Relaxed point defects in KNa2Bi (Fm-3m)

Each is one defect in a periodic cell, named by the atoms that it adds and removes. Nearby atoms may have rearranged, and its site needn't be the most stable one. Unless it was free, the lattice is the bulk crystal's, which may come from another functional.

K in place of one Bi atom (Bi11K13Na24, charge +3, atomic moments summing to 0.4 μB), relaxed in r2SCAN:
48
Lattice="-7.8642 0 -7.8642 -7.8642 7.8642 0 7.8642 7.8642 -7.8642" pbc="T T T"
K -3.958 11.787 -15.521
Na -5.927 9.799 -13.725
Na -2.022 9.817 -13.717
Na -5.913 13.718 -13.715
K -3.93 7.862 -11.801
Bi 0.045 7.904 -11.799
K -7.866 11.792 -11.798
Bi -3.96 11.769 -11.773
K -0.215 11.776 -11.777
K -3.956 15.522 -11.784
Na -5.84 5.91 -9.89
Na -1.939 5.922 -9.873
Na -9.811 9.867 -9.873
Na -5.838 9.887 -9.896
Na -2.005 9.798 -9.803
Na -5.928 13.722 -9.802
Na -2.022 13.715 -9.816
Na -9.6 6.134 -9.588
Na 1.767 9.605 -9.612
K -3.908 3.935 -8.078
K -7.681 8.012 -8.033
Bi -7.864 3.93 -7.866
Bi -11.798 7.861 -7.864
K 0.001 7.861 -7.87
Bi 3.925 7.897 -7.895
K -3.932 11.794 -7.866
Bi 0.046 11.796 -7.908
Bi -0.047 3.925 -7.824
Bi -3.922 7.824 -7.838
K 7.691 7.705 -7.705
Na -6.132 1.727 -6.148
Na -6.125 6.118 -6.127
Na -1.758 6.116 -6.119
Na -9.592 9.566 -6.142
Na -9.808 5.919 -5.928
Na 2.003 5.927 -5.93
Na -5.848 9.88 -5.917
Na -1.935 9.863 -5.929
Na -2.021 13.705 -5.843
K 0.216 3.945 -3.954
K -3.906 8.064 -3.951
Bi -3.902 11.815 -3.962
K -3.919 3.923 -3.941
Bi -0.044 7.819 -3.935
Bi -7.866 7.861 -3.934
Na -5.925 9.796 -1.938
Na -1.731 1.74 -1.74
Na -6.134 6.142 -1.733

Na in place of one Bi atom (Bi11K12Na25, charge -2), relaxed in r2SCAN:
48
Lattice="-7.8642 0 -7.8642 -7.8642 7.8642 0 7.8642 7.8642 -7.8642" pbc="T T T"
K -7.878 15.673 -15.686
K -3.942 11.807 -15.576
Na -5.903 13.785 -13.752
Na -1.963 9.793 -13.748
K -3.929 7.859 -11.8
Bi -0.028 7.851 -11.78
K -7.864 11.791 -11.798
Bi -3.882 11.816 -11.816
K -0.039 11.776 -11.778
K -3.917 15.655 -11.791
Na -5.909 5.926 -9.868
Na -1.948 5.915 -9.861
Na -5.86 9.866 -9.893
Na -9.903 5.964 -9.813
Na -9.824 9.799 -9.842
Na -1.989 9.81 -9.809
Na 1.977 9.854 -9.755
Na -5.877 13.774 -9.839
Na -1.959 13.754 -9.802
K -3.928 3.915 -8.019
Bi -7.761 11.819 -7.975
Bi -7.862 3.926 -7.864
Bi -11.795 7.861 -7.865
K -7.843 7.907 -7.916
Bi -3.96 7.913 -7.922
K -0.001 7.858 -7.867
K -3.935 11.79 -7.867
Bi 3.959 7.805 -7.813
Bi -0.101 11.769 -7.761
Na -1.998 1.999 -5.982
Na -1.976 5.88 -5.965
Na -5.846 5.973 -5.96
Na -5.813 1.89 -5.912
Na 1.992 5.914 -5.926
Na -9.805 5.964 -5.922
Na -5.916 9.838 -5.923
Na -1.98 9.821 -5.893
Na 1.948 9.8 -5.875
Na -2.013 13.712 -5.855
K 0.038 3.941 -3.953
Bi 0.028 7.866 -3.956
Na -3.927 3.932 -3.935
Bi 3.886 3.905 -3.92
Bi -7.866 7.857 -3.932
K -3.935 7.932 -3.946
Na -5.92 9.756 -1.958
Na -2.023 1.892 -1.902
Na -5.843 5.864 -1.891

Na in place of one Bi atom (Bi11K12Na25, charge -1, atomic moments summing to 0.9 μB), relaxed in r2SCAN:
48
Lattice="-7.8642 0 -7.8642 -7.8642 7.8642 0 7.8642 7.8642 -7.8642" pbc="T T T"
K -7.886 15.691 -15.692
K -3.918 11.811 -15.632
Na -5.902 9.827 -13.755
Na -1.954 9.809 -13.761
Na -5.896 13.778 -13.75
Na -9.867 13.72 -13.721
Bi -0.041 7.823 -11.783
Bi -7.822 7.898 -11.816
K -3.931 7.863 -11.8
K -7.865 11.793 -11.798
Bi -3.912 11.81 -11.808
K -0.077 11.801 -11.797
K -3.923 15.686 -11.797
Na -5.867 9.861 -9.88
Na -9.818 5.905 -9.804
Na -5.91 5.912 -9.847
Na -1.97 5.893 -9.848
Na -9.829 9.809 -9.843
Na -1.973 9.825 -9.823
Na 1.948 9.82 -9.785
Na -5.894 13.758 -9.832
Na -1.959 13.773 -9.818
K -3.947 3.914 -7.966
Bi -7.864 3.93 -7.866
Bi -11.796 7.861 -7.866
K -7.837 7.895 -7.906
Bi -3.94 7.9 -7.917
K 0.001 7.859 -7.867
Bi -7.814 11.797 -7.924
K -3.933 11.792 -7.866
Bi 3.94 7.822 -7.818
Bi -0.048 11.789 -7.81
Na -5.912 1.953 -5.93
Na -9.805 5.949 -5.919
Na -5.923 5.894 -5.931
Na -1.938 5.894 -5.946
Na 1.977 5.891 -5.903
Na -9.816 9.818 -5.938
Na -5.902 9.817 -5.906
Na -1.967 9.828 -5.9
Na -3.932 3.929 -3.935
K 0.078 3.919 -3.934
Bi -7.863 7.862 -3.935
K -3.934 7.9 -3.941
Bi -3.951 11.774 -3.926
Na -1.933 1.957 -1.944
Na -5.915 5.911 -1.939
Na -5.917 9.777 -1.949

One Bi vacancy (Bi22K23Na46, charge +2, atomic moments summing to 0.2 μB), relaxed in r2SCAN:
91
Lattice="-7.8642 11.7963 -3.9321 -11.7963 -7.8642 3.9321 7.8642 3.9321 11.7963" pbc="T T T"
Na -9.835 9.82 -1.988
Na -5.928 9.81 -1.975
K -11.734 3.868 -0.07
Bi -7.866 3.935 -0.001
Bi -15.741 3.953 0.016
K -3.936 3.961 0.003
Bi -11.815 7.875 0.027
K -7.866 7.858 0.007
Bi -3.931 7.859 -0.014
Na -13.621 5.753 1.82
Na -5.868 -1.94 1.946
Na -13.772 1.976 1.936
Na -1.962 1.984 1.916
Na -1.984 5.925 1.949
Na -13.767 -1.939 1.965
Na -9.811 -1.915 1.967
Na -9.807 1.986 1.953
Na -5.881 1.992 1.952
Na -9.811 5.879 1.955
Na -5.895 5.905 1.971
Na -9.817 9.841 1.953
Na -5.932 9.803 1.989
K -7.853 -3.926 3.818
Bi -11.764 -3.919 3.947
Bi 0.016 0.028 3.922
K -11.849 0.075 3.874
K -3.869 0.069 3.857
K -15.749 3.82 3.939
K -7.838 3.949 3.931
Bi -3.933 3.936 3.926
K -0.119 3.935 3.931
Bi -11.831 3.956 3.93
K -11.681 7.861 3.931
Bi -7.862 7.86 3.939
K -3.956 7.852 3.937
Bi -3.936 11.8 3.904
Bi -7.862 -0.003 3.958
Na -9.98 -6.042 5.74
Na -9.968 -1.822 5.759
Na -5.748 -1.815 5.761
Na -13.769 1.951 5.919
Na -9.826 1.983 5.877
Na -5.866 1.996 5.871
Na -1.982 1.952 5.914
Na -9.819 5.871 5.91
Na -5.892 5.895 5.905
Na -1.984 5.92 5.908
Na -5.922 9.799 5.911
Na -1.987 9.822 5.913
Na -1.991 13.709 5.891
Na 1.811 1.823 6.038
Na -13.629 5.759 6.038
Na 1.834 6.042 6.036
Bi 0.021 3.924 7.838
K -0.064 15.653 7.787
K -0.061 -0.069 7.941
Bi -11.764 -0.021 7.866
Bi -3.951 -0.03 7.875
K -7.842 0.117 7.855
K -11.743 3.855 7.922
Bi -7.865 3.94 7.881
K -3.929 3.938 7.861
K -7.86 7.835 7.864
Bi -11.83 7.852 7.851
Bi -3.928 7.866 7.867
K -0.057 7.929 7.933
K -3.96 11.784 7.86
Bi -0.014 11.788 7.866
K 3.918 3.931 7.981
Na -5.879 1.985 9.845
Na -1.961 1.974 9.85
Na -9.831 5.87 9.826
Na -5.889 5.88 9.822
Na -1.939 5.884 9.82
Na -5.888 9.806 9.81
Na -1.986 9.854 9.838
Na 1.961 9.851 9.849
Na -1.971 -1.985 9.88
Na 1.947 1.94 9.854
Na -9.823 1.951 9.869
Na 1.959 5.932 9.854
Na -5.751 -1.828 9.989
Bi -7.852 -0.021 11.783
Bi -0.006 -0.003 11.794
K -7.865 3.935 11.797
Bi -3.918 3.943 11.794
K 0.027 3.943 11.799
Bi 3.94 3.937 11.8
K -3.868 0.072 11.871
Na -1.971 -1.985 13.752
Na -5.891 -1.947 13.776

One K vacancy (Bi23K22Na46, charge -1), relaxed in r2SCAN:
91
Lattice="-7.8642 11.7963 -3.9321 -11.7963 -7.8642 3.9321 7.8642 3.9321 11.7963" pbc="T T T"
Na -6.093 10.04 -2.178
Na -9.612 10.051 -2.201
K -7.859 7.925 -0.061
Bi -15.657 3.927 0.005
K -11.809 3.945 0.002
Bi -7.869 3.936 0.004
K -3.892 3.902 0.001
Bi -11.783 7.873 -0.008
Bi -3.943 7.877 -0.011
Na -1.759 1.782 1.766
Na -9.827 5.921 1.95
Na -5.898 5.91 1.944
Na -13.775 -1.963 1.969
Na -9.822 -1.977 1.967
Na -5.898 -1.99 1.989
Na -13.772 1.967 1.971
Na -9.831 1.965 1.96
Na -5.886 1.976 1.969
Na -13.767 5.916 1.972
Na -1.982 5.896 1.966
Na -9.833 9.829 1.964
Na -5.891 9.832 1.963
K -7.915 -3.993 3.932
Bi -11.795 -3.864 3.935
K -11.797 -0.008 3.935
Bi -7.866 0.005 3.931
K -3.877 -0.004 3.875
K -15.765 3.934 3.904
Bi -11.788 3.929 3.93
K -7.854 3.94 3.932
Bi -3.934 3.934 3.928
K -0.004 3.9 3.897
K -11.801 7.869 3.937
Bi -7.863 7.861 3.932
K -3.944 7.862 3.937
Bi 0 7.865 3.931
Bi -3.922 11.802 3.943
Bi 0.001 0.002 3.999
Na -10.026 -6.097 5.721
Na -9.83 -1.982 5.901
Na -5.901 -1.976 5.868
Na -13.767 1.974 5.902
Na -9.831 1.975 5.908
Na -5.885 1.961 5.881
Na -1.978 1.973 5.887
Na 1.973 1.974 5.897
Na -13.776 5.9 5.908
Na -9.819 5.891 5.909
Na -5.911 5.904 5.915
Na -1.964 5.892 5.89
Na 1.966 5.895 5.892
Na -5.897 9.841 5.931
Na -1.965 9.846 5.894
Na -1.77 13.964 6.074
Bi -11.797 7.864 7.799
Bi -7.877 -3.935 7.855
K -7.854 0.004 7.86
Bi -3.933 0.004 7.865
K 0.004 -0.004 7.86
Bi -7.861 3.931 7.87
K -3.941 3.926 7.864
Bi -0.01 3.938 7.869
K 3.963 3.94 7.898
K -11.793 3.966 7.899
K -7.922 7.868 7.922
Bi -3.931 7.86 7.866
K 0 7.874 7.864
Bi 0 11.73 7.862
K -3.878 11.857 7.861
Na -5.907 -1.968 9.833
Na -1.963 -1.964 9.832
Na -1.97 1.946 9.849
Na 1.969 1.949 9.825
Na -9.815 1.972 9.833
Na -5.909 5.892 9.825
Na -1.964 5.9 9.837
Na 1.972 5.905 9.834
Na -1.975 9.843 9.832
Na 1.981 9.829 9.826
Na -5.896 9.854 9.806
Na -5.895 1.953 9.853
Na -10.038 6.08 10.032
Bi -7.852 -0.012 11.806
Bi -0.014 -0.008 11.805
Bi -3.928 3.93 11.794
K 0.012 3.92 11.797
Bi 3.861 3.939 11.791
K -7.898 3.964 11.794
K -3.936 -0.062 11.858
Na -5.695 -2.179 13.981
Na -2.182 -2.186 13.997

One Na vacancy (Bi23K23Na45, charge -1), relaxed in r2SCAN:
91
Lattice="-7.8642 11.7963 -3.9321 -11.7963 -7.8642 3.9321 7.8642 3.9321 11.7963" pbc="T T T"
Na -9.78 9.871 -2.005
Na -5.888 9.694 -1.946
Bi -15.642 3.835 -0.065
K -11.786 3.887 -0.019
Bi -7.863 3.918 0.013
K -3.938 3.956 -0.02
Bi -11.79 7.834 0.022
K -7.891 7.858 0.042
Bi -3.938 7.855 0.009
Na -5.829 9.871 1.943
Na -9.782 -2.033 2.046
Na -13.784 -1.943 1.962
Na -9.829 1.945 1.971
Na -5.91 1.946 1.966
Na -2.114 1.946 1.991
Na -13.805 2.011 2.027
Na -1.903 5.85 2.024
Na -13.63 5.874 1.979
Na -9.836 5.884 1.991
Na -5.887 5.913 1.978
Na -9.858 9.799 1.989
Na -6.053 -2.147 2.136
K 0.366 3.545 3.577
K -16.089 4.275 3.599
Bi -11.88 -3.859 3.867
K -11.833 0.005 3.928
Bi -11.776 3.931 3.939
K -7.852 3.928 3.941
Bi -3.948 3.916 3.925
K -3.875 7.878 3.941
K -3.97 -0.071 3.961
Bi -0.083 -0.092 4.027
Bi -7.874 0.004 3.953
Bi -7.854 7.846 3.953
K -11.807 7.878 3.991
Bi -3.917 11.808 3.98
K -11.429 -7.509 4.324
K -8.267 -4.348 4.343
Na -13.887 2.097 5.775
Na -1.816 5.763 5.75
Na -5.967 -2.042 5.874
Na -9.824 -1.827 5.93
Na -9.837 1.97 5.921
Na -5.899 1.955 5.917
Na -1.93 1.991 5.854
Na -13.805 5.835 5.876
Na 1.912 5.832 5.858
Na -9.817 5.889 5.916
Na -5.862 5.898 5.895
Na -5.883 9.816 5.914
Na -1.964 9.839 5.933
Na 1.964 1.955 6.05
Na -1.839 13.889 6.056
K -3.886 3.941 7.835
K -0.029 -0.052 7.871
Bi -11.797 0.03 7.858
K -7.83 -0.002 7.917
Bi -3.934 -0.003 7.875
K -11.819 3.931 7.894
Bi -7.855 3.923 7.867
Bi 0.013 3.909 7.894
K 3.985 3.935 7.892
K -7.818 7.817 7.879
K -0.014 7.833 7.858
Bi -11.784 7.853 7.872
Bi -3.897 7.852 7.853
K -3.939 11.828 7.895
Bi 0.003 11.776 7.885
Bi -7.788 -3.873 7.968
Na -9.823 1.945 9.847
Na -1.965 1.944 9.833
Na -5.867 1.982 9.82
Na 1.979 1.954 9.844
Na -5.847 5.878 9.822
Na -1.941 5.869 9.842
Na 1.967 5.879 9.843
Na -1.977 9.816 9.837
Na 1.958 9.825 9.823
Na -5.887 -1.957 9.866
Na -1.963 -1.979 9.861
Na -9.88 5.948 9.898
Na -5.947 9.87 9.895
Bi -7.873 -0.003 11.808
K -3.968 0.032 11.823
Bi -0.004 -0.023 11.794
K -7.829 3.937 11.756
Bi -3.905 3.922 11.804
K 0.017 3.875 11.832
Bi 3.894 3.912 11.836
Na -1.972 -1.99 13.631
Na -5.854 -2.026 13.851
